Relaxed structures: amorphous SiO2/HfO2 with an oxide layer of 75% Zr and 25% W

Each slab has the added oxide between SiO2 below and HfO2 above. Learned potentials melted, quenched and relaxed it. DFT then relaxed only its middle, for up to 12 steps.

A slab (Hf24O114Si24W2Zr6), relaxed in r2SCAN:
170
Lattice="10.5 0 0 0 10.5 0 0 0 29" pbc="T T F"
O 2.104 0.169 5.116
O 1.002 2.716 5.053
O 2.278 7.878 5.075
O 9.487 4.816 5.171
O 1.642 5.239 5.182
O 3.65 2.209 5.319
O 10.461 9.365 5.378
Si 0.465 4.179 5.596
Si 2.14 1.703 5.668
Si 1.547 9.244 5.657
O 7.857 9.764 5.724
O 6.905 5.936 5.819
O 4.192 6.049 5.761
Si 2.596 6.413 5.78
O 9.032 7.354 5.761
O 5.622 3.816 5.918
Si 8.516 5.862 6.032
O 6.033 1.217 6.09
Si 9.152 8.893 6.19
Si 4.952 2.414 6.266
Si 5.515 5.344 6.433
Si 6.982 0.121 6.793
O 0.287 3.91 7.186
O 2.01 1.713 7.304
O 2.138 6.531 7.335
O 1.738 9.137 7.261
O 8.753 5.523 7.596
O 6.092 9.52 7.622
O 8.085 0.843 7.776
O 4.447 2.524 7.817
O 9.304 9.105 7.825
O 5.449 5.414 8.069
O 3.814 0.083 8.184
Si 2.284 7.912 8.158
Si 3.244 1.565 8.347
Si 9.769 4.477 8.286
O 3.886 8.082 8.406
Si 4.805 9.402 8.593
Si 8.908 10.354 8.832
O 8.734 3.329 8.894
O 10.162 0.658 9.54
O 10.476 5.139 9.597
Si 5.685 5.355 9.65
O 1.698 7.679 9.676
O 2.753 2.023 9.757
O 7.211 5.061 10.125
O 5.299 9.414 10.125
O 8.062 9.739 10.06
O 5.144 6.735 10.234
Si 7.987 3.616 10.319
O 4.77 4.23 10.386
O 1.65 9.987 10.695
O 6.744 2.637 10.837
Si 0.38 0.466 11.012
Si 5.076 8.096 11.028
Si 1.984 8.477 11.055
Si 2.364 2.603 11.189
O 1.661 4.039 11.163
Si 0.113 4.612 11.153
O 9.25 3.674 11.357
Si 5.329 3.208 11.51
O 3.554 8.337 11.618
O 1.162 1.688 11.742
O 3.832 2.503 11.972
Zr 8.099 9.476 12.043
O 6.293 7.992 12.09
O 9.823 10.456 12.086
O 0.104 5.588 12.412
O 9.066 7.814 12.483
O 1.335 8.129 12.493
O 6.72 0.295 12.854
O 5.691 3.691 13.002
O 4.43 6.697 13.499
Zr 10.405 7.097 13.678
W 6.097 7.214 13.936
Zr 2.988 8.275 13.946
O 7.105 5.73 14.027
O 4.986 9.121 14.009
Si 5.806 0.042 14.142
O 7.446 8.507 14.286
O 4.581 1.097 14.415
Zr 4.417 3.074 14.393
O 1.991 6.703 14.536
O 2.698 4.09 14.621
O 2.022 10.242 14.563
O 9.874 0.947 14.956
O 10.41 8.772 15.047
Si 0.482 10.287 15.209
O 6.727 0.156 15.512
O 0.087 5.9 15.652
O 5.581 3.754 15.847
O 5.795 7.125 15.802
W 1.831 5.113 15.906
O 3.47 8.604 15.935
Zr 7.322 5.091 16.068
Zr 8.368 1.506 16.219
O 8.535 3.573 16.191
O 8.374 6.889 16.298
Hf 7.487 8.727 16.309
Hf 3.058 0.074 16.554
O 1.112 3.56 16.581
O 3.313 5.863 16.644
O 1.055 0.174 16.779
O 8.749 10.098 16.906
O 3.926 1.788 16.995
Hf 4.366 7.636 17.428
Hf 10.101 6.898 17.506
O 6.844 1.864 17.78
O 6.159 8.602 17.847
Hf 5.169 3.149 17.89
O 6.367 4.997 17.861
O 1.136 5.542 17.915
O 9.602 1.696 17.979
O 0.878 8.408 17.982
O 3.464 9.451 18.216
Hf 10.28 3.655 18.326
O 9.085 5.394 18.405
Hf 10.179 10.103 18.438
O 8.892 8.235 18.523
O 3.736 4.052 18.875
O 3.52 6.986 19.142
Hf 7.686 1.632 19.614
Hf 7.436 5.011 19.608
Hf 2.367 5.229 19.593
Hf 2.152 8.552 19.6
Hf 7.28 8.814 19.639
O 8.746 3.372 19.73
O 8.729 10.408 19.792
O 6.203 3.337 19.934
O 0.98 3.693 19.866
O 6.619 6.889 20.048
O 1.011 10.211 19.953
O 1.077 6.907 20.135
O 6.247 10.491 20.061
O 2.226 1.668 21.707
O 7.473 1.664 21.695
O 2.229 5.165 21.714
O 7.476 5.17 21.698
O 2.226 8.661 21.707
O 7.474 8.662 21.702
O 4.946 1.656 21.895
O 10.201 1.666 21.897
O 4.951 5.159 21.904
O 10.202 5.163 21.901
O 4.949 8.657 21.902
O 10.2 8.664 21.895
Hf 0.819 3.414 22.196
Hf 6.062 3.408 22.179
Hf 0.82 6.914 22.192
Hf 6.068 6.909 22.189
Hf 0.817 10.413 22.187
Hf 6.063 10.409 22.184
Hf 3.482 1.655 23.292
Hf 8.729 1.663 23.281
Hf 3.485 5.156 23.297
Hf 8.729 5.163 23.284
Hf 3.482 8.655 23.293
Hf 8.732 8.663 23.284
O 7.437 3.415 23.647
O 2.19 3.408 23.671
O 4.633 3.403 23.715
O 9.877 3.412 23.717
O 2.189 6.915 23.669
O 4.633 6.905 23.72
O 7.439 6.914 23.663
O 9.879 6.915 23.71
O 2.19 10.412 23.659
O 4.633 10.405 23.717
O 7.438 10.419 23.653
O 9.879 10.413 23.71

A slab (Hf24O114Si24W2Zr6), relaxed in r2SCAN:
170
Lattice="10.5 0 0 0 10.5 0 0 0 30" pbc="T T F"
O 3.56 4.599 5.391
O 1.228 3.155 5.593
O 6.222 5.467 5.645
O 5.62 2.829 5.717
O 1.014 5.761 5.743
O 0.452 0.403 5.988
Si 5.069 4.354 6.037
Si 2.032 4.522 6.042
O 6.392 0.08 6.101
O 8.871 6.285 6.058
O 6.923 8.059 6.166
O 0.21 8.219 6.248
Si 7.275 6.494 6.4
Si 10.4 6.647 6.545
Si 0.953 1.858 6.554
Si 6.131 1.59 6.669
Si 10.399 9.663 6.921
Si 7.186 9.444 6.98
O 8.786 9.761 7.091
O 2.431 1.623 7.164
O 7.603 1.926 7.228
O 10.278 2.245 7.608
O 4.848 4.446 7.644
O 2.263 4.556 7.654
O 5.017 1.381 7.822
O 8.531 4.134 7.984
O 7.056 6.276 7.991
Si 8.781 2.547 8.116
O 0.083 6.417 8.155
Si 3.51 1.493 8.356
O 0.661 9.747 8.366
O 6.623 9.384 8.516
Si 3.548 4.322 8.613
Si 7.683 5.137 8.922
O 3.064 0.186 9.165
O 3.448 2.837 9.26
O 8.765 2.036 9.643
Si 1.557 10.184 9.644
Si 10.352 6.298 9.726
O 3.63 5.377 9.804
O 8.811 5.776 9.916
O 6.74 4.405 10.041
Si 7.036 9.422 10.061
O 0.52 0.723 10.367
O 7.129 7.877 10.428
O 8.52 10.066 10.383
O 0.792 5.229 10.492
Si 9.416 0.912 10.63
O 10.236 7.627 10.596
O 1.961 9.032 10.676
O 5.94 10.089 11.035
Si 3.693 5.574 11.408
Si 6.624 4.611 11.675
O 3.381 7.11 11.684
Zr 8.526 7.37 11.672
O 5.144 5.188 11.948
Si 2.679 8.512 12.012
Si 1.004 4.856 12.072
O 9.249 1.382 12.155
O 2.607 4.703 12.243
O 7.628 5.734 12.261
O 0.352 3.435 12.36
O 3.853 9.479 12.507
Si 5.474 9.586 12.525
O 6.867 3.33 12.642
O 6.236 8.213 12.982
O 0.398 6.017 13.052
Si 10.071 2.301 13.213
O 1.621 8.362 13.225
O 9.405 8.15 13.291
O 5.758 0.286 13.553
Si 0.323 7.532 13.731
O 0.588 1.38 14.057
O 9.027 3.098 14.161
Si 7.456 3.555 14.186
Zr 6.07 6.763 14.48
O 4.447 5.562 14.623
O 4.085 3.008 14.696
O 7.16 5.015 14.737
Zr 5.093 1.213 15.106
O 6.827 2.455 15.227
O 0.344 7.582 15.359
W 3.361 4.432 15.607
O 3.319 0.628 15.673
O 5.214 8.068 15.733
Zr 1.413 1.147 15.84
O 7.562 7.339 15.815
O 2.405 6.013 15.964
O 1.814 3.304 16.114
O 6.434 0.289 16.482
O 10.352 5.33 16.608
Hf 9.285 6.982 16.75
O 10.138 1.852 16.782
O 0.993 9.838 16.763
Hf 1.874 7.753 16.874
Hf 6.595 8.815 16.948
Zr 7.855 1.808 17.026
O 8.33 3.743 17.19
O 4.181 4.245 17.173
O 8.692 9.052 17.238
Zr 0.039 3.713 17.563
O 3.411 9.033 17.587
O 0.25 7.697 18.068
O 6.462 2.553 18.374
Hf 10.156 9.815 18.399
O 8.463 6.243 18.5
O 2.366 1.031 18.599
O 2.57 6.631 18.555
O 8.812 0.896 18.679
O 6.223 8.207 18.784
O 5.076 0.333 18.873
Hf 7.401 4.437 18.897
O 1.706 3.755 19.018
Hf 3.537 4.837 19.034
O 5.537 5.463 19.034
W 3.475 10.052 19.051
O 9.42 3.69 19.425
O 1.601 9.328 19.625
O 9.349 8.965 20.019
Hf 5.627 1.932 20.229
O 3.974 3.253 20.181
Hf 5.505 7.13 20.223
Hf 2.115 2.162 20.274
Hf 9.089 7.117 20.254
Hf 2.035 7.505 20.32
O 3.902 8.621 20.275
Hf 8.852 2.013 20.38
O 7.146 3.379 20.59
O 0.28 1.303 20.708
O 3.638 0.817 20.826
O 3.66 6.093 20.77
O 7.284 6.302 20.83
O 0.366 6.367 20.769
O 7.201 0.822 20.858
O 2.001 2.095 22.457
O 5.504 2.099 22.454
O 8.995 2.102 22.459
O 2.017 7.345 22.451
O 5.51 7.348 22.451
O 9.003 7.349 22.457
O 2.009 4.817 22.65
O 2.006 10.069 22.646
O 5.51 10.073 22.645
O 9.008 10.072 22.649
O 5.509 4.82 22.653
O 9.009 4.823 22.66
Hf 0.257 0.685 22.94
Hf 3.757 0.687 22.935
Hf 7.257 0.691 22.938
Hf 0.262 5.933 22.94
Hf 3.761 5.936 22.937
Hf 7.258 5.939 22.942
Hf 2.007 3.349 24.043
Hf 5.506 3.349 24.043
Hf 9.005 3.35 24.047
Hf 2.011 8.598 24.035
Hf 5.51 8.601 24.035
Hf 9.009 8.602 24.04
O 0.251 2.053 24.413
O 3.756 2.055 24.41
O 7.25 2.057 24.415
O 0.266 7.304 24.407
O 3.765 7.306 24.408
O 7.255 7.308 24.415
O 0.261 4.495 24.472
O 3.755 4.499 24.468
O 7.256 4.5 24.472
O 0.259 9.745 24.466
O 3.759 9.748 24.46
O 7.261 9.751 24.463

A slab (Hf24O114Si24W2Zr6), relaxed in r2SCAN:
170
Lattice="10.5 0 0 0 10.5 0 0 0 29" pbc="T T F"
O 8.038 7.598 5.09
O 9.515 9.741 5.112
O 1.297 8.131 5.175
O 1.598 0.231 5.34
O 1.614 5.299 5.292
O 8.597 4.931 5.475
O 2.584 2.646 5.589
O 6.602 9.758 5.569
Si 8.099 9.102 5.719
Si 0.568 9.525 5.673
Si 1.216 6.733 6.016
O 4.185 0.449 6.05
O 0.085 3.268 6.087
Si 1.607 3.85 6.097
Si 8.619 6.443 6.053
Si 2.69 1.112 6.172
O 10.165 6.702 6.455
Si 9.147 3.828 6.551
O 7.977 2.748 6.717
Si 5.559 10.349 6.708
O 8.351 9.051 7.331
O 0.426 9.484 7.299
O 7.773 6.522 7.426
O 2.138 6.81 7.351
O 6.371 1.012 7.455
O 2.039 4.202 7.615
O 2.243 1.185 7.742
O 9.152 0.88 7.917
Si 7.746 1.691 7.912
O 5.19 9.317 7.94
O 9.245 4.48 8.059
Si 9.56 9.828 8.087
Si 2.451 5.575 8.364
Si 8.066 5.465 8.607
O 4.051 5.562 8.609
O 6.657 4.666 8.686
Si 2.597 1.088 9.263
O 7.548 2.182 9.425
O 4.121 0.668 9.46
Si 5.405 5.343 9.524
Si 5.032 9.83 9.496
O 9.639 9.308 9.588
O 1.644 5.768 9.787
O 2.422 2.557 9.899
O 8.516 6.162 9.988
O 1.628 0.069 10.081
O 6.035 6.775 10.082
O 6.435 10.375 10.071
O 4.304 8.839 10.583
Si 7.173 1.206 10.663
O 5.098 4.348 10.777
Si 7.435 6.876 10.983
Si 9.11 9.554 11.088
O 8.514 0.542 11.272
Si 1.443 5.652 11.404
O 8.062 8.35 11.412
Si 2.533 2.757 11.476
O 6.461 2.171 11.709
Si 1.357 10.474 11.671
O 2.118 4.23 11.852
Si 5.356 3.31 12.02
O 10.435 5.505 12.033
O 10.486 9.674 11.998
O 3.957 2.467 12.128
O 1.487 1.594 12.16
Si 4.073 9.114 12.185
O 7.106 6.089 12.313
O 2.108 6.836 12.264
O 2.505 9.597 12.413
O 5.218 10.137 12.67
O 5.734 4.021 13.406
O 4.222 8.013 13.412
Si 10.275 5.335 13.667
O 7.585 0.02 13.825
O 8.79 4.85 14.033
O 10.154 1.186 14.201
O 0.763 4.189 14.232
Zr 6.951 5.431 14.181
Zr 2.087 7.574 14.171
Zr 6.005 9.187 14.266
O 2.934 1.034 14.394
Zr 1.375 2.308 14.389
O 0.175 6.774 14.399
O 7.161 7.525 14.462
O 3.287 3.502 14.98
W 8.812 0.362 15.091
O 2.793 6.163 15.465
O 1.983 9.052 15.547
O 9.718 9.361 15.71
O 4.738 9.501 15.837
O 5.308 5.323 15.931
Hf 3.033 0.139 16.058
Hf 8.439 7.746 16.106
O 7.234 9.436 16.084
O 8.254 1.605 16.158
W 3.603 4.695 16.169
O 1.382 1.921 16.316
O 7.716 5.862 16.329
O 4.518 3.603 17.616
O 2.308 4.544 17.616
Hf 5.795 9.35 17.65
O 4.545 0.72 17.65
O 9.955 7.38 17.703
O 4.901 7.425 17.775
Hf 6.316 5.85 17.851
O 7.362 7.752 17.902
O 2.07 0.185 17.954
O 10.01 0.355 18
O 10.22 3.97 18
O 7.134 3.886 18.079
O 2.015 7.423 18.122
O 7.008 0.444 18.224
Zr 0.597 2.07 18.179
Zr 0.74 9.118 18.279
Hf 5.981 2.208 18.36
Hf 0.707 5.762 18.352
Hf 3.43 3.988 19.434
O 4.59 5.605 19.427
Hf 3.571 7.434 19.397
O 4.56 9.283 19.414
Hf 3.414 0.445 19.482
Hf 8.563 0.377 19.514
Hf 8.658 3.947 19.461
Hf 8.595 7.509 19.549
O 9.681 2.175 19.698
O 2.002 2.261 19.7
O 9.868 9.105 19.736
O 4.565 2.226 19.798
O 7.284 5.813 19.776
O 9.799 5.755 19.766
O 2.013 5.578 19.939
O 7.254 2.223 19.983
O 2.047 9.233 19.956
O 7.356 9.16 20.025
O 3.185 0.453 21.589
O 8.436 0.452 21.593
O 3.183 3.953 21.591
O 8.435 3.952 21.595
O 3.185 7.452 21.588
O 8.437 7.451 21.594
O 0.657 0.452 21.782
O 5.907 0.453 21.786
O 0.655 3.953 21.786
O 5.905 3.95 21.785
O 0.656 7.453 21.785
O 5.909 7.451 21.785
Hf 1.771 2.204 22.073
Hf 7.023 2.203 22.078
Hf 1.771 5.704 22.072
Hf 7.022 5.7 22.076
Hf 1.772 9.203 22.07
Hf 7.023 9.202 22.075
Hf 4.435 0.451 23.175
Hf 9.688 0.451 23.177
Hf 4.434 3.95 23.176
Hf 9.685 3.952 23.18
Hf 4.436 7.451 23.173
Hf 9.686 7.452 23.178
O 3.14 2.204 23.548
O 3.139 5.707 23.547
O 3.141 9.205 23.545
O 0.333 2.2 23.599
O 5.582 2.201 23.603
O 8.392 2.204 23.553
O 0.333 5.703 23.6
O 5.58 5.7 23.598
O 8.39 5.703 23.552
O 0.334 9.202 23.598
O 5.582 9.2 23.598
O 8.391 9.205 23.551

A slab (Hf24O114Si24W2Zr6), relaxed in r2SCAN:
170
Lattice="10.5 0 0 0 10.5 0 0 0 30" pbc="T T F"
O 3.55 8.438 5.427
O 6.117 7.909 5.489
O 0.806 8.001 5.622
O 8.722 7.001 5.66
O 2.307 5.9 5.868
Si 2.321 7.546 6.049
O 5.354 0.035 6.086
O 6.654 5.325 6.13
Si 4.986 8.916 6.114
Si 7.18 6.887 6.219
O 6.625 2.439 6.491
Si 10.06 7.42 6.526
Si 6.469 0.862 7.011
O 7.717 10.283 6.955
O 0.992 3.598 7.062
Si 6.401 3.985 7.072
Si 1.484 5.181 7.117
O 0.138 6.085 7.287
O 4.889 4.062 7.642
O 9.618 8.591 7.577
O 7.299 7.582 7.705
O 2.421 7.739 7.664
O 4.834 8.659 7.72
Si 8.091 9.01 7.942
O 7.447 4.266 8.271
O 2.571 5.163 8.343
Si 1.266 2.675 8.397
O 0.709 1.144 8.51
Si 3.432 8.661 8.514
O 2.777 10.134 8.507
O 6.251 1.048 8.636
O 2.889 2.609 8.588
Si 3.678 4.028 8.708
O 7.74 9.44 9.448
Si 1.595 0.166 9.477
O 0.665 3.583 9.658
Si 6.383 4.649 9.689
Si 7.077 0.377 9.821
O 4.788 4.08 9.946
O 6.039 6.249 9.851
O 3.772 7.841 9.912
O 0.561 9.543 9.998
O 8.354 1.343 10.072
O 2.286 0.771 10.828
Si 4.957 7.077 10.774
O 5.966 0.245 10.956
O 7.246 4.119 10.965
Si 0.451 3.905 11.25
Si 0.071 9.399 11.537
Si 8.913 1.507 11.574
O 9.835 7.977 11.618
O 5.695 8.231 11.59
O 9.935 2.724 11.739
O 10.274 5.374 11.651
O 9.585 0.103 12.008
O 4.429 6.071 11.972
O 1.826 3.79 12.08
Si 5.591 9.738 12.163
Si 2.529 0.195 12.361
O 7.551 1.88 12.39
Si 7.018 3.395 12.411
O 1.405 9.485 12.488
Si 9.877 6.664 12.561
O 4.046 10.134 12.572
O 5.481 3.735 12.813
Si 4.697 5.113 13.242
O 6.799 9.798 13.217
O 2.116 1.316 13.421
O 8.454 6.617 13.358
O 8.013 3.967 13.594
O 0.456 7.105 13.751
Zr 1.976 3.223 14.002
O 3.322 4.855 14.083
O 0.118 3.887 14.255
O 5.572 5.625 14.556
Si 9.163 3.406 14.721
O 6.354 1.464 14.86
O 2.567 8.626 14.876
Zr 7.551 9.03 14.883
O 3.823 2.524 15.046
Zr 7.567 5.764 14.953
O 5.708 8.316 15.034
O 9.742 9.404 14.952
O 9.26 1.855 15.061
W 0.852 8.34 15.132
O 8.554 4.314 15.931
W 5.082 1.664 15.974
O 7.842 7.282 16.104
O 4.294 0.048 16.219
Hf 3.924 4.752 16.212
Zr 4.254 8.518 16.242
O 2.148 3.825 16.284
Hf 9.747 0.49 16.406
O 0.77 7.161 16.437
O 7.715 10.298 16.389
O 1.03 9.924 16.497
O 5.585 3.518 16.58
O 3.421 6.66 16.55
O 0.467 1.696 17.795
O 5.691 1.496 17.909
O 5.575 8.357 17.927
O 8.194 1.883 18.104
O 5.682 5.38 18.076
O 3.061 8.785 18.121
Hf 6.895 3.493 18.241
O 3.194 4.898 18.224
Hf 2.016 6.809 18.191
O 9.509 10.296 18.248
O 2.945 1.571 18.306
O 8.169 5.117 18.35
Zr 1.748 3.341 18.375
Zr 7.2 10.459 18.411
Hf 1.657 10.346 18.514
O 0.673 5.376 18.617
Hf 7.029 6.861 18.609
O 7.976 8.586 18.585
O 0.751 8.234 18.944
Hf 9.636 1.599 19.646
Hf 4.384 1.573 19.719
Hf 4.448 8.647 19.704
O 0.313 3.255 19.848
O 5.593 3.343 19.751
Hf 9.568 4.956 19.783
Hf 4.484 5.125 19.778
Hf 9.592 8.851 19.78
O 5.609 10.339 19.802
O 3.098 6.85 20.028
O 0.466 0.079 20.137
O 5.707 6.916 20.129
O 3.084 3.369 20.191
O 8.297 3.355 20.2
O 8.632 6.849 20.188
O 3.108 10.332 20.185
O 8.245 0.051 20.275
O 9.488 1.648 21.868
O 4.239 1.65 21.87
O 4.24 5.139 21.868
O 9.488 5.145 21.868
O 4.242 8.64 21.864
O 9.494 8.642 21.867
O 1.709 1.643 22.059
O 6.96 1.645 22.062
O 1.71 5.142 22.059
O 6.961 5.143 22.064
O 1.714 8.643 22.066
O 6.965 8.641 22.056
Hf 2.829 6.892 22.346
Hf 8.081 6.892 22.35
Hf 2.826 10.394 22.349
Hf 8.078 10.395 22.344
Hf 2.829 3.394 22.351
Hf 8.078 3.394 22.35
Hf 5.494 8.64 23.448
Hf 0.24 1.643 23.453
Hf 5.491 1.643 23.455
Hf 0.242 5.142 23.453
Hf 5.492 5.141 23.456
Hf 0.241 8.642 23.455
O 4.196 3.4 23.829
O 9.447 3.4 23.826
O 4.198 6.893 23.818
O 9.448 6.895 23.825
O 4.195 10.395 23.82
O 9.442 10.397 23.821
O 1.389 3.39 23.876
O 6.64 3.39 23.88
O 1.391 6.89 23.876
O 6.641 6.894 23.877
O 1.385 10.394 23.878
O 6.636 10.39 23.869

A slab (Hf24O114Si24W2Zr6), relaxed in r2SCAN:
170
Lattice="10.5 0 0 0 10.5 0 0 0 30" pbc="T T F"
O 10.174 3.996 5.481
O 0.719 6.55 5.548
O 10.313 9.225 5.641
O 7.575 3.194 5.782
O 9.475 1.37 5.872
O 2.319 4.42 5.859
O 6.128 1.006 5.958
O 4.923 3.544 6.133
Si 0.816 5 6.113
Si 9.132 2.937 6.189
Si 0.765 8.012 6.252
O 2.261 8.677 6.312
O 4.152 6.164 6.401
Si 10.264 0.127 6.525
Si 6.217 2.586 6.46
O 5.412 8.695 6.535
Si 3.755 4.588 6.632
O 3.888 0.28 6.712
O 1.303 0.606 6.741
Si 5.433 10.312 6.853
Si 2.505 10.096 7.114
Si 4.936 7.294 7.278
O 0.504 5.069 7.711
O 6.242 6.45 7.725
O 9.269 3.171 7.793
O 0.287 7.834 7.796
O 9.679 10.195 7.988
O 6.409 2.52 8.085
O 8.171 8.088 8.146
O 3.454 4.271 8.196
O 6.099 10.469 8.336
Si 9.619 8.668 8.546
Si 9.75 4.507 8.578
O 4.032 7.667 8.582
O 8.523 5.543 8.704
Si 7.463 6.754 8.718
O 2.544 9.824 8.706
Si 6.594 1.3 9.146
Si 3.207 8.623 9.637
Si 3.408 4.267 9.792
O 8.046 1.211 9.923
O 10.075 4.267 10.107
O 9.889 8.756 10.127
O 6.937 6.875 10.226
O 5.662 1.484 10.432
O 2.098 5.017 10.361
O 3.427 2.792 10.476
O 4.815 4.807 10.462
O 1.892 8.14 10.494
O 4.287 8.854 10.847
O 1.148 0.117 11.073
Si 0.809 4.395 11.129
Si 0.678 9.054 11.071
O 1.012 2.819 11.449
Zr 5.128 3.089 11.427
Si 8.058 1.244 11.563
Si 7.242 6.739 11.784
Si 0.661 1.363 11.98
O 9.559 1.241 12.137
O 7.39 2.718 12.088
O 8.708 7.244 12.136
O 7.268 0.067 12.297
O 0.451 5.394 12.333
Si 4.619 8.245 12.326
O 7.149 5.202 12.362
O 6.197 7.738 12.508
O 0.191 8.789 12.603
O 3.781 6.931 12.722
Si 7.784 3.92 13.153
Si 9.431 8.066 13.318
O 1.409 1.275 13.445
O 4.678 3.571 13.362
O 4.665 9.419 13.43
O 2.075 3.891 13.59
O 9.275 3.837 13.705
Zr 3.574 5.313 13.856
Zr 6.501 9.916 14.007
Hf 0.351 5.068 14.296
O 8.363 8.841 14.26
Si 1.852 2.487 14.39
O 10.003 6.988 14.411
O 5.958 1.237 14.563
O 7.026 3.775 14.585
O 2.031 6.112 14.949
Zr 5.253 2.933 15.332
O 3.144 2.259 15.387
O 0.703 3.026 15.447
O 4.271 4.937 15.661
O 9.544 5.214 16.021
Zr 8.431 3.571 16.274
Zr 9.055 7.269 16.303
O 6.654 9.577 16.299
O 7.973 1.518 16.483
O 7.185 6.994 16.539
O 4.403 7.774 16.495
O 1.742 8.316 16.589
O 1.246 0.763 16.732
O 9.802 9.088 16.731
Hf 2.865 6.594 16.785
O 6.558 3.877 16.987
O 5.29 1.592 17.139
Hf 2.017 2.731 17.168
O 1.609 4.674 17.245
W 6.69 0.546 17.344
W 0.92 9.68 17.464
Hf 5.863 7.727 17.82
O 9.31 3.523 18.167
O 3.736 3.277 18.282
O 9.525 6.495 18.343
O 4.279 6.145 18.376
O 5.372 9.73 18.512
Hf 5.533 4.394 18.665
O 1.753 6.748 18.704
O 2.417 9.77 18.711
Hf 0.396 5.035 18.797
O 7.551 0.743 18.976
O 1.323 2.554 19.023
O 10.419 9.986 18.974
O 6.631 6.061 19.109
O 7.574 8.44 19.16
O 6.663 3.27 19.782
Hf 3.922 9.948 19.837
Hf 8.53 2.91 19.981
Hf 8.342 6.69 19.967
Hf 8.781 9.889 20.035
Hf 2.896 3.032 20.146
Hf 3.122 6.341 20.083
O 1.738 4.787 20.321
O 4.05 1.323 20.531
O 4.304 4.637 20.525
O 9.405 4.765 20.465
O 4.18 8.083 20.544
O 9.437 1.263 20.649
O 9.581 8.133 20.682
O 3.061 2.968 22.218
O 8.312 2.97 22.222
O 3.053 6.454 22.221
O 8.303 6.454 22.222
O 3.06 9.958 22.219
O 8.312 9.958 22.22
O 0.336 2.96 22.412
O 5.587 2.963 22.415
O 0.329 6.456 22.417
O 5.579 6.462 22.421
O 0.336 9.955 22.409
O 5.582 9.959 22.416
Hf 4.471 1.213 22.704
Hf 9.722 1.207 22.702
Hf 4.465 4.711 22.707
Hf 9.712 4.707 22.708
Hf 4.466 8.21 22.708
Hf 9.717 8.206 22.705
Hf 1.803 2.959 23.8
Hf 7.054 2.962 23.805
Hf 1.798 6.455 23.804
Hf 7.049 6.46 23.808
Hf 1.802 9.955 23.8
Hf 7.052 9.96 23.802
O 0.655 1.205 24.227
O 3.094 1.211 24.169
O 5.905 1.211 24.23
O 8.345 1.212 24.169
O 0.648 4.706 24.234
O 3.09 4.708 24.178
O 5.898 4.711 24.236
O 8.339 4.711 24.183
O 0.651 8.208 24.233
O 3.09 8.207 24.175
O 5.901 8.214 24.238
O 8.342 8.208 24.173
